Relaxed surfaces of ScTaFe4 (P-6m2)

Miller indices refer to the conventional cell with roughly a = 4.9 Å, c = 8.0 Å. A slab's termination, or an adsorbate's site, needn't be the most stable one. Unless it was free, the lattice is the bulk crystal's, which may come from another functional.

A (0001) slab (16 Fe, 4 Sc and 4 Ta atoms, net moment 32.3 μB), relaxed in r2SCAN with the first 8 atoms held:
24
Lattice="4.923 0 0 -2.4615 4.2634 0 0 0 29.3724" pbc="T T F"
Fe 2.461 1.421 11.938
Sc 0 0 12.432
Fe -1.219 2.138 13.935
Fe 1.219 2.138 13.935
Fe 0 4.25 13.935
Sc 0 0 15.438
Fe 2.461 1.421 15.932
Ta 0 2.842 16.437
Sc 0 0 7.432
Fe 2.461 1.421 7.925
Ta 0 2.842 8.628
Fe 1.216 0.702 9.921
Fe 3.707 0.702 9.921
Fe 2.461 2.859 9.921
Ta 0 2.842 11.481
Fe 1.216 0.702 17.936
Fe 3.707 0.702 17.936
Fe 2.461 2.859 17.936
Ta 0 2.842 19.396
Fe 2.461 1.421 19.934
Sc 0 0 20.503
Fe -1.214 2.142 21.853
Fe 1.214 2.142 21.853
Fe 0 4.244 21.853

A (10-10) slab (24 Fe, 6 Sc and 6 Ta atoms, net moment 48.8 μB), relaxed in r2SCAN with the first 12 atoms held:
36
Lattice="4.923 0 0 0 7.9875 0 0 0 26.298" pbc="T T F"
Ta 0 2.502 11.729
Fe 2.461 3.994 11.713
Ta 0 5.485 11.729
Fe 1.219 0 12.433
Fe 3.704 0 12.433
Fe 2.461 1.997 13.15
Fe 2.461 5.991 13.15
Fe 1.217 3.994 13.868
Fe 3.706 3.994 13.868
Fe 2.461 0 14.585
Sc 0 1.503 14.571
Sc 0 6.485 14.571
Fe 0 3.994 7.324
Ta 2.461 2.592 7.639
Ta 2.461 5.395 7.639
Fe 1.271 0 8.105
Fe 3.652 0 8.105
Fe 0 1.994 8.818
Fe 0 5.994 8.818
Fe 1.233 3.994 9.625
Fe 3.69 3.994 9.625
Fe 0 0 10.28
Sc 2.461 1.495 10.316
Sc 2.461 6.492 10.316
Fe 0 3.994 15.941
Ta 2.461 2.482 16.003
Ta 2.461 5.506 16.003
Fe 1.26 0 16.742
Fe 3.663 0 16.742
Fe 0 2.003 17.415
Fe 0 5.985 17.415
Fe 1.278 3.994 18.011
Fe 3.645 3.994 18.011
Fe 0 0 18.819
Sc 2.461 1.588 18.932
Sc 2.461 6.4 18.932

A (10-11) slab (24 Fe, 6 Sc and 6 Ta atoms, net moment 48.1 μB), relaxed in r2SCAN with the first 12 atoms held:
36
Lattice="4.923 0 0 2.4615 9.0541 0 0 0 25.5515" pbc="T T F"
Sc 4.923 8.372 11.211
Fe 1.244 1.847 11.764
Fe 3.679 1.847 11.764
Fe 4.923 3.947 12.071
Fe 3.681 6.046 12.378
Fe 6.165 6.046 12.378
Ta 2.461 8.585 12.936
Fe 2.461 0.854 13.624
Sc 2.461 3.713 13.557
Fe 4.923 7.47 13.951
Ta 4.923 2.162 14.34
Fe 4.923 5.033 14.277
Sc 4.923 1.34 7.456
Fe 1.276 3.755 8.117
Fe 3.647 3.755 8.117
Fe 2.461 5.933 8.25
Fe 3.687 8.171 8.637
Fe 6.159 8.171 8.637
Ta 2.461 1.546 9.27
Sc 4.923 5.761 9.681
Fe 4.923 2.874 9.894
Fe 4.923 0.432 10.212
Fe 2.461 7.017 10.468
Ta 2.461 4.208 10.592
Sc 2.461 6.354 14.946
Fe 3.666 8.902 15.481
Fe 6.18 8.902 15.481
Fe 2.461 1.963 15.808
Fe 1.218 4.053 16.189
Fe 3.705 4.053 16.189
Ta 4.923 6.499 16.626
Fe 2.461 7.856 17.334
Sc 4.923 1.773 17.376
Ta 2.461 0.057 17.729
Fe 2.461 5.474 17.721
Fe 2.461 2.842 17.976

A (11-20) slab (40 Fe, 10 Sc and 10 Ta atoms, net moment 77.9 μB), relaxed in r2SCAN with the first 24 atoms held:
60
Lattice="7.9875 0 0 0 8.5268 0 0 0 25.9902" pbc="T T F"
Fe 0 2.125 11.131
Fe 3.994 3.561 11.129
Fe 0 6.388 11.154
Fe 3.994 7.824 11.156
Sc 1.503 0 12.373
Sc 6.485 0 12.373
Fe 3.994 1.406 12.373
Fe 1.997 2.842 12.373
Fe 5.991 2.842 12.373
Fe 0 4.277 12.373
Ta 2.502 5.685 12.373
Ta 5.485 5.685 12.373
Fe 0 2.125 13.615
Fe 3.994 3.561 13.617
Fe 0 6.388 13.592
Fe 3.994 7.824 13.59
Fe 0 0.013 14.834
Ta 2.502 1.421 14.834
Ta 5.485 1.421 14.834
Sc 1.503 4.263 14.834
Sc 6.485 4.263 14.834
Fe 3.994 5.669 14.834
Fe 1.997 7.106 14.834
Fe 5.991 7.106 14.834
Sc 1.612 0.047 7.367
Sc 6.375 0.047 7.367
Fe 0 4.383 7.409
Fe 1.994 2.92 7.529
Fe 5.994 2.92 7.529
Fe 3.994 1.497 7.732
Ta 2.534 5.676 7.702
Ta 5.454 5.676 7.702
Fe 0 2.116 8.63
Fe 0 6.422 8.568
Fe 3.994 7.775 8.565
Fe 3.994 3.653 8.699
Fe 0 0.012 9.841
Ta 2.494 1.398 9.912
Ta 5.494 1.398 9.912
Fe 1.997 7.116 9.888
Fe 5.991 7.116 9.888
Sc 1.485 4.24 9.961
Sc 6.503 4.24 9.961
Fe 3.994 5.694 10.008
Fe 3.994 3.543 16.028
Fe 0 2.119 16.092
Fe 0 6.444 16.115
Fe 3.994 7.833 16.114
Ta 2.467 5.661 17.188
Ta 5.52 5.661 17.188
Fe 3.994 1.428 17.266
Fe 2.011 2.895 17.303
Fe 5.977 2.895 17.303
Fe 0 4.319 17.266
Sc 1.538 0.059 17.408
Sc 6.45 0.059 17.408
Fe 3.994 3.89 18.448
Fe 3.994 7.355 18.433
Fe 0 2.27 18.514
Fe 0 6.347 18.478

A (10-12) slab (32 Fe, 8 Sc and 8 Ta atoms, net moment 61.9 μB), relaxed in r2SCAN with the first 18 atoms held:
48
Lattice="4.923 0 0 0 11.6836 0 0 0 26.3166" pbc="T T F"
Ta 2.461 6.134 11.102
Fe 0 2.339 11.228
Fe 0 4.751 11.705
Fe 2.461 10.593 11.705
Fe 0 7.165 12.18
Sc 2.461 3.376 12.316
Fe 1.219 0.798 12.672
Fe 3.704 0.798 12.672
Sc 0 9.894 13.037
Ta 2.461 8.174 13.279
Fe 1.244 5.592 13.653
Fe 3.679 5.592 13.653
Ta 0 3.023 14.017
Fe 2.461 10.912 14.143
Fe 2.461 1.64 14.619
Fe 0 7.482 14.62
Fe 2.461 4.054 15.095
Sc 0 0.265 15.23
Ta 2.461 2.767 7.811
Fe 1.222 0.148 7.916
Fe 3.701 0.148 7.916
Fe 2.461 5.44 8.328
Ta 0 9.333 8.453
Fe 0 2.011 8.779
Fe 2.461 7.841 8.788
Sc 0 6.411 9.264
Fe 2.461 10.261 9.264
Fe 1.237 3.919 9.756
Fe 3.686 3.919 9.756
Sc 2.461 1.308 10.193
Ta 0 11.333 10.427
Fe 1.216 8.684 10.741
Fe 3.707 8.684 10.741
Fe 1.25 9.377 15.632
Fe 3.673 9.377 15.632
Sc 2.461 6.791 15.966
Ta 0 5.036 16.184
Fe 1.226 2.455 16.595
Fe 3.697 2.455 16.595
Ta 2.461 11.62 16.865
Fe 0 7.797 17.064
Fe 2.461 4.355 17.512
Fe 0 10.283 17.518
Fe 0 0.898 17.969
Sc 2.461 8.853 18.256
Fe 1.209 6.177 18.409
Fe 3.714 6.177 18.409
Sc 0 3.619 18.807

A (10-13) slab (40 Fe, 10 Sc and 10 Ta atoms, net moment 78.7 μB), relaxed in r2SCAN with the first 19 atoms held:
60
Lattice="4.923 0 0 2.4615 15.0795 0 0 0 25.9949" pbc="T T F"
Fe 3.681 13.892 11.022
Fe 6.165 13.892 11.022
Sc 2.461 1.411 11.171
Fe 4.923 5.154 11.77
Fe 2.461 8.61 11.967
Fe 4.923 12.067 12.162
Ta 4.923 0.735 12.771
Fe 1.244 3.326 12.911
Fe 3.679 3.326 12.911
Ta 2.461 5.931 13.043
Sc 4.923 7.666 13.138
Fe 4.923 14.341 13.095
Fe 3.704 10.276 13.28
Fe 6.142 10.276 13.28
Sc 2.461 12.874 13.429
Fe 2.461 1.538 14.028
Fe 4.923 4.993 14.225
Fe 2.461 8.451 14.42
Ta 4.923 12.198 15.03
Fe 4.923 0.625 7.569
Fe 2.461 4.214 7.738
Ta 4.923 8.009 8.527
Fe 3.698 10.553 8.471
Fe 6.148 10.553 8.471
Sc 4.923 14.927 8.529
Fe 2.461 6.468 8.563
Fe 1.249 2.442 8.805
Fe 3.674 2.442 8.805
Sc 4.923 5.002 8.796
Ta 2.461 13.186 8.761
Fe 2.461 8.755 9.5
Fe 4.923 12.236 9.633
Fe 4.923 0.622 9.916
Ta 2.461 4.36 10.5
Fe 1.219 6.933 10.649
Fe 3.704 6.933 10.649
Fe 4.923 2.901 10.843
Ta 4.923 9.596 10.846
Sc 2.461 11.27 10.923
Fe 3.667 14.818 15.172
Fe 6.179 14.818 15.172
Ta 4.923 2.293 15.32
Sc 2.461 4.06 15.419
Fe 2.461 10.757 15.369
Fe 1.249 6.667 15.579
Fe 3.674 6.667 15.579
Sc 4.923 9.276 15.649
Fe 2.461 13.038 16.375
Fe 2.461 1.346 16.543
Fe 4.923 4.851 16.685
Ta 2.461 8.643 17.202
Ta 4.923 13.707 17.271
Fe 3.716 11.199 17.414
Fe 6.13 11.199 17.414
Fe 4.923 7.217 17.611
Sc 4.923 0.421 17.737
Fe 1.22 3.031 17.7
Fe 3.703 3.031 17.7
Sc 2.461 5.667 18.049
Fe 4.923 9.37 18.455

A (20-21) slab (40 Fe, 10 Sc and 10 Ta atoms, net moment 81.6 μB), relaxed in r2SCAN with the first 20 atoms held:
60
Lattice="4.923 0 0 2.4615 16.5341 0 0 0 24.7273" pbc="T T F"
Ta 2.461 12.651 10.625
Fe 4.923 8.914 11.098
Sc 2.461 5.166 11.569
Ta 4.923 0.952 11.915
Fe 4.923 6.615 11.97
Fe 3.681 14.887 11.95
Fe 6.165 14.887 11.95
Fe 4.923 12.773 12.128
Fe 2.461 2.397 12.285
Sc 2.461 8.07 12.344
Fe 3.679 10.658 12.307
Fe 6.167 10.658 12.307
Ta 4.923 3.834 12.685
Fe 2.461 0.097 13.158
Sc 2.461 12.884 13.629
Fe 1.219 6.07 14.01
Fe 3.704 6.07 14.01
Ta 4.923 8.669 13.975
Fe 4.923 14.332 14.029
Fe 2.461 3.956 14.188
Sc 4.923 6.162 7.349
Fe 3.71 16.14 7.816
Fe 6.136 16.14 7.816
Fe 2.461 7.633 7.864
Ta 2.461 2.138 8.033
Fe 2.461 13.859 7.999
Fe 4.923 3.539 8.124
Sc 4.923 9.191 8.132
Fe 3.65 11.7 8.34
Fe 6.196 11.7 8.34
Ta 2.461 4.961 8.678
Fe 4.923 1.254 9.008
Sc 4.923 13.992 9.39
Fe 1.224 7.183 9.836
Fe 3.699 7.183 9.836
Ta 2.461 9.717 9.879
Fe 2.461 15.433 9.857
Fe 4.923 5.058 10.049
Fe 4.923 11.207 10.249
Sc 2.461 0.332 10.318
Fe 1.242 2.948 10.28
Fe 3.681 2.948 10.28
Fe 1.207 1.831 14.318
Fe 3.715 1.831 14.318
Fe 2.461 10.135 14.332
Sc 2.461 15.779 14.362
Ta 4.923 11.604 14.844
Fe 2.461 7.782 15.229
Sc 4.923 4.048 15.687
Fe 3.667 13.819 16.037
Fe 6.179 13.819 16.037
Ta 4.923 16.332 15.968
Fe 2.461 5.42 16.094
Fe 3.731 9.577 16.285
Fe 6.115 9.577 16.285
Fe 2.461 11.715 16.276
Fe 4.923 1.271 16.383
Ta 2.461 2.567 16.498
Sc 4.923 7.018 16.574
Fe 2.461 15.604 17.189

A (11-22) slab (40 Fe, 10 Sc and 10 Ta atoms, net moment 78.9 μB), relaxed in r2SCAN with the first 22 atoms held:
60
Lattice="8.5268 0 0 0 9.3827 0 0 0 24.5946" pbc="T T F"
Fe 7.121 0.817 10.858
Fe 8.513 5.508 10.858
Ta 2.842 2.087 11.641
Sc 4.263 6.787 11.647
Fe 0.703 0.178 11.895
Fe 4.966 0.164 11.917
Fe 5.685 2.517 11.906
Fe 2.138 4.856 11.916
Fe 6.402 4.869 11.896
Fe 1.421 7.208 11.906
Sc 0 2.938 12.165
Ta 7.106 7.638 12.171
Fe 4.25 4.217 12.954
Fe 2.858 8.908 12.954
Ta 7.106 0.795 13.736
Sc 0 5.496 13.742
Fe 1.421 1.226 14.002
Fe 2.138 3.577 13.992
Fe 6.402 3.565 14.011
Fe 5.685 5.916 14.001
Fe 0.703 8.255 14.013
Fe 4.966 8.269 13.99
Sc 4.214 0.044 7.361
Fe 1.339 0.368 7.73
Ta 2.847 4.631 7.707
Fe 5.617 5.139 7.738
Fe 0.628 2.745 7.756
Fe 5.073 2.76 7.82
Sc 8.474 5.526 7.843
Fe 2.17 7.438 7.757
Fe 6.423 7.576 7.753
Ta 7.078 0.902 8.205
Fe 2.846 2.092 8.72
Fe 4.242 6.833 8.727
Ta 7.117 3.428 9.599
Sc 8.526 8.056 9.569
Fe 0.719 1.434 9.839
Fe 4.931 1.465 9.802
Fe 1.401 3.802 9.798
Fe 2.127 6.157 9.776
Fe 6.422 6.152 9.785
Fe 5.672 8.503 9.804
Sc 4.276 4.225 10.127
Ta 2.849 8.933 10.057
Ta 2.862 6.287 14.24
Sc 4.269 1.675 14.253
Fe 7.113 7.616 15.045
Fe 8.503 2.912 15.071
Ta 2.883 8.86 15.72
Sc 4.209 4.169 15.987
Fe 5.683 9.356 16.03
Fe 2.123 2.194 16.084
Fe 6.372 2.294 16.102
Fe 1.388 4.685 16.08
Fe 4.978 6.926 16.065
Fe 0.739 6.992 16.05
Ta 7.135 5.032 16.156
Sc 8.484 0.314 16.461
Fe 2.812 6.501 16.983
Fe 4.194 1.452 17.066

A (21-30) slab (56 Fe, 14 Sc and 14 Ta atoms, net moment 110.9 μB), relaxed in r2SCAN with the first 30 atoms held:
84
Lattice="7.9875 0 0 0 13.025 0 0 0 25.6428" pbc="T T F"
Fe 0 5.13 10.939
Fe 0 11.625 10.954
Fe 1.997 3.721 11.21
Fe 5.991 3.721 11.21
Fe 3.994 2.311 11.481
Fe 3.994 8.843 11.464
Sc 1.503 0.93 11.747
Sc 6.485 0.93 11.747
Fe 0 7.434 11.737
Fe 3.994 4.662 12.296
Ta 2.502 11.164 12.284
Ta 5.485 11.164 12.284
Fe 0 3.252 12.565
Fe 0 9.782 12.55
Fe 1.997 8.373 12.821
Fe 5.991 8.373 12.821
Fe 3.994 0.47 13.075
Fe 3.994 6.962 13.093
Fe 0 12.086 13.348
Sc 1.503 5.582 13.359
Sc 6.485 5.582 13.359
Ta 2.502 2.791 13.896
Ta 5.485 2.791 13.896
Fe 3.994 9.314 13.907
Fe 0 1.409 14.162
Fe 0 7.904 14.177
Fe 1.997 0 14.433
Fe 5.991 0 14.433
Fe 3.994 5.122 14.687
Fe 3.994 11.614 14.704
Fe 3.994 3.258 7.637
Fe 0 8.982 7.745
Ta 2.522 10.359 7.722
Ta 5.466 10.359 7.722
Fe 0 2.305 7.775
Fe 2.009 7.571 8.015
Fe 5.978 7.571 8.015
Fe 3.994 12.691 8.153
Sc 1.57 4.674 8.406
Sc 6.418 4.674 8.406
Fe 3.994 6.108 8.486
Fe 0 11.188 8.481
Fe 3.994 8.457 9.067
Ta 2.475 1.812 9.153
Ta 5.512 1.812 9.153
Fe 0 0.494 9.334
Fe 0 6.977 9.292
Fe 1.997 12.12 9.566
Fe 5.991 12.12 9.566
Fe 3.994 4.154 9.823
Fe 3.994 10.724 9.934
Fe 0 2.811 10.075
Sc 1.488 9.298 10.183
Sc 6.5 9.298 10.183
Fe 3.994 -0.001 10.687
Ta 2.484 6.494 10.668
Ta 5.503 6.494 10.668
Sc 1.496 10.212 14.946
Sc 6.492 10.212 14.946
Fe 0 3.701 14.986
Fe 3.994 0.947 15.519
Ta 2.487 7.439 15.5
Ta 5.5 7.439 15.5
Fe 0 6.088 15.801
Fe 0 12.588 15.814
Fe 1.999 4.676 16.047
Fe 5.989 4.676 16.047
Fe 3.994 3.203 16.25
Fe 3.994 9.809 16.311
Fe 0 8.369 16.632
Sc 1.538 1.926 16.696
Sc 6.449 1.926 16.696
Ta 2.473 12.069 16.97
Ta 5.515 12.069 16.97
Fe 3.994 5.574 17.077
Fe 0 10.711 17.328
Fe 0 4.283 17.393
Fe 2.016 9.3 17.618
Fe 5.972 9.3 17.618
Fe 3.994 7.841 17.655
Fe 3.994 0.942 17.876
Sc 1.614 6.444 18.225
Sc 6.374 6.444 18.225
Fe 0 12.933 18.156

A (11-21) slab (40 Fe, 10 Sc and 10 Ta atoms, net moment 78.7 μB), relaxed in r2SCAN with the first 24 atoms held:
60
Lattice="8.5268 0 0 4.2634 8.3582 0 0 0 26.232" pbc="T T F"
Ta 7.106 4.517 10.975
Fe 9.948 5 11.124
Sc 4.263 5.472 11.27
Fe 4.966 2.733 11.699
Fe 9.23 2.725 11.725
Fe 8.513 6.908 11.712
Sc 4.263 8.344 12.155
Fe 5.685 0.458 12.3
Ta 2.842 0.941 12.449
Fe 7.121 2.367 12.888
Fe 6.402 6.549 12.877
Fe 10.665 6.542 12.899
Ta 2.842 3.792 13.328
Fe 5.685 4.275 13.476
Sc 8.527 4.748 13.622
Fe 4.966 2 14.077
Fe 9.23 2.008 14.052
Fe 4.25 6.183 14.064
Sc 8.527 7.619 14.507
Fe 5.685 8.092 14.652
Ta 7.106 0.216 14.801
Fe 2.858 1.642 15.241
Fe 10.665 5.824 15.23
Fe 6.402 5.818 15.252
Sc 8.465 1.383 7.406
Fe 5.635 1.84 7.786
Ta 2.739 2.531 8.096
Fe 10.684 7.961 8.203
Fe 6.408 8.162 8.169
Fe 7.074 3.727 8.329
Sc 8.465 6.152 8.742
Ta 2.83 5.342 8.814
Fe 5.659 5.734 8.753
Fe 9.25 3.482 9.297
Fe 4.245 7.653 9.318
Fe 4.924 3.464 9.369
Sc 4.263 0.681 9.836
Fe 1.393 1.185 9.962
Ta 7.109 1.666 10.106
Fe 6.415 7.248 10.511
Fe 10.649 7.277 10.504
Fe 2.843 3.087 10.6
Ta 7.133 3.082 15.7
Fe 9.935 3.546 15.838
Sc 4.285 4.065 15.938
Fe 4.985 1.278 16.36
Fe 0.676 1.268 16.461
Fe 8.496 5.426 16.455
Sc 4.212 6.895 17.007
Fe 9.904 7.361 17.016
Ta 7.135 7.811 17.048
Fe 7.099 0.956 17.578
Fe 10.651 5.022 17.597
Fe 6.362 5.119 17.6
Ta 2.873 2.343 17.834
Fe 5.654 2.835 18.107
Sc 8.487 3.301 18.442
Fe 1.159 0.59 18.654
Fe 4.705 0.586 18.679
Fe 4.211 4.552 18.743

A (20-23) slab (56 Fe, 14 Sc and 14 Ta atoms, net moment 110.7 μB), relaxed in r2SCAN with the first 31 atoms held:
84
Lattice="4.923 0 0 2.4615 20.4644 0 0 0 26.3343" pbc="T T F"
Fe 2.461 6.227 11.514
Fe 3.681 16.472 11.498
Fe 6.165 16.472 11.498
Fe 2.461 8.682 11.642
Fe 1.244 0.892 11.787
Fe 3.679 0.892 11.787
Fe 2.461 11.139 11.768
Sc 2.461 13.962 12.228
Sc 4.923 7.408 12.442
Fe 4.923 2.9 12.474
Ta 2.461 18.865 12.512
Ta 4.923 12.294 12.713
Fe 1.242 4.907 13.162
Fe 3.681 4.907 13.162
Fe 4.923 15.127 13.178
Fe 4.923 17.582 13.306
Fe 4.923 20.039 13.432
Fe 1.217 9.792 13.451
Fe 3.706 9.792 13.451
Sc 2.461 2.398 13.892
Fe 2.461 11.8 14.138
Sc 2.461 16.308 14.106
Ta 2.461 7.3 14.176
Ta 4.923 0.729 14.377
Fe 4.923 3.562 14.842
Fe 3.704 13.807 14.826
Fe 6.142 13.807 14.826
Fe 4.923 6.017 14.97
Fe 4.923 8.474 15.096
Fe 3.679 18.692 15.115
Fe 6.167 18.692 15.115
Sc 4.923 1.313 7.455
Fe 2.461 17.037 7.605
Ta 4.923 6.041 8.043
Ta 2.461 12.695 7.953
Fe 4.923 8.821 8.188
Fe 3.68 19.258 8.173
Fe 6.166 19.258 8.173
Fe 4.923 11.284 8.373
Fe 4.923 13.868 8.443
Fe 1.247 3.55 8.531
Fe 3.676 3.55 8.531
Sc 4.923 16.707 8.783
Sc 2.461 9.918 8.979
Fe 2.461 5.529 9.113
Ta 2.461 1.09 9.272
Ta 2.461 15.014 9.472
Fe 1.221 7.555 9.831
Fe 3.702 7.555 9.831
Fe 2.461 17.817 9.829
Fe 2.461 20.274 9.98
Fe 4.923 2.245 10.12
Fe 3.683 12.416 10.134
Fe 6.163 12.416 10.134
Sc 4.923 5.057 10.643
Ta 4.923 9.946 10.826
Fe 4.923 14.466 10.788
Sc 4.923 18.972 10.777
Ta 2.461 3.416 11.089
Sc 4.923 11.308 15.573
Sc 2.461 4.73 15.72
Fe 2.461 0.261 15.805
Ta 4.923 16.137 15.798
Ta 2.461 9.596 16.029
Fe 1.213 2.252 16.536
Fe 3.71 2.252 16.536
Fe 2.461 12.439 16.496
Fe 2.461 14.97 16.653
Fe 1.234 7.075 16.799
Fe 3.689 7.075 16.799
Fe 2.461 17.461 16.786
Sc 2.461 20.271 17.332
Ta 4.923 4.596 17.398
Fe 4.923 9.086 17.443
Ta 4.923 18.529 17.454
Sc 4.923 13.649 17.611
Fe 2.461 0.758 18.107
Fe 3.666 10.999 18.066
Fe 6.18 10.999 18.066
Fe 2.461 3.351 18.273
Fe 2.461 5.672 18.319
Fe 3.751 16.211 18.326
Fe 6.095 16.211 18.326
Sc 2.461 8.537 18.825

A (11-23) slab (48 Fe, 12 Sc and 12 Ta atoms, net moment 94.5 μB), relaxed in r2SCAN with the first 29 atoms held:
72
Lattice="8.5268 0 0 4.2634 10.878 0 0 0 25.7361" pbc="T T F"
Sc 4.263 6.433 10.94
Fe 10.665 8.379 11.048
Fe 7.121 2.933 11.056
Fe 6.402 8.364 11.065
Sc 8.527 10.31 11.173
Fe 5.685 10.673 11.508
Ta 7.106 0.166 11.851
Fe 4.966 2.088 11.97
Fe 9.23 2.106 11.95
Fe 8.513 7.536 11.96
Ta 2.842 4.028 12.069
Fe 5.685 4.399 12.412
Sc 8.527 4.762 12.747
Fe 2.858 1.262 12.864
Fe 6.402 6.708 12.855
Fe 10.665 6.693 12.872
Sc 4.263 8.639 12.98
Fe 9.948 9.002 13.315
Ta 7.106 9.373 13.659
Fe 0.703 0.417 13.777
Fe 4.966 0.435 13.758
Fe 4.25 5.865 13.767
Ta 7.106 2.357 13.876
Fe 1.421 2.728 14.22
Sc 4.263 3.091 14.555
Fe 2.138 5.037 14.663
Fe 6.402 5.022 14.68
Fe 11.385 10.469 14.671
Sc 8.527 6.968 14.788
Sc 4.243 2.921 7.55
Fe 2.217 0.958 7.574
Fe 1.371 3.125 7.963
Fe 4.262 0.105 8.379
Fe 9.148 5.439 8.389
Fe 5.108 5.431 8.473
Ta 7.129 3.58 8.557
Ta 11.356 7.303 8.666
Fe 5.573 7.779 8.794
Sc 8.442 8.135 8.995
Sc 8.496 1.001 9.244
Fe 2.856 4.638 9.22
Fe 10.619 9.966 9.264
Fe 6.418 10.105 9.273
Fe 5.723 1.462 9.624
Ta 2.83 1.863 10.05
Fe 4.235 9.212 10.144
Fe 9.248 3.74 10.196
Fe 4.927 3.77 10.16
Ta 7.112 5.763 10.346
Fe 9.927 6.073 10.594
Fe 5.671 7.329 15.116
Ta 11.381 7.612 15.391
Fe 4.964 9.658 15.541
Fe 8.508 4.202 15.587
Fe 9.208 9.644 15.577
Ta 2.831 0.664 15.678
Fe 5.716 1.063 16.109
Sc 8.498 1.515 16.488
Fe 2.154 3.299 16.459
Fe 6.369 3.422 16.466
Fe 7.098 8.782 16.472
Sc 4.21 5.258 16.74
Fe 9.918 5.695 16.933
Ta 7.128 6.056 17.078
Ta 11.375 9.782 17.22
Fe 4.266 2.412 17.349
Fe 4.951 7.917 17.323
Fe 9.24 7.961 17.312
Fe 5.634 10.284 17.777
Fe 2.208 1.567 18.16
Fe 11.315 7.331 18.172
Sc 8.479 10.479 18.196
